Relaxed point defects in Tm3Ni6Si2 (Im-3m)

Each is one defect in a periodic cell, named by the atoms that it adds and removes. Nearby atoms may have rearranged, and its site needn't be the most stable one. Unless it was free, the lattice is the bulk crystal's, which may come from another functional.

One interstitial C atom (CNi12Si4Tm6), relaxed in r2SCAN with the lattice free:
23
Lattice="4.314 4.314 -4.314 4.314 4.314 4.314 4.314 -4.314 4.314" pbc="T T T"
Si 6.442 6.441 -2.136
Tm 4.285 4.284 -1.884
Ni 7.123 4.284 -1.455
Tm 8.599 2.379 0.021
Ni 2.809 2.808 0.021
Ni 5.761 2.808 0.021
Ni 5.761 5.761 0.021
Tm 8.599 6.19 0.021
C 8.599 8.598 0.021
Ni 4.285 1.447 1.497
Ni 7.123 4.284 1.497
Ni 10.075 4.284 1.497
Tm 4.285 4.284 1.926
Si 6.442 2.128 2.178
Si 6.442 6.441 2.178
Si 10.756 6.441 2.178
Ni 5.761 -0.029 2.859
Ni 8.599 2.808 2.859
Ni 8.599 5.761 2.859
Ni 7.123 1.447 4.335
Tm 6.694 4.284 4.335
Tm 10.504 4.284 4.335
Ni 8.599 2.808 5.811
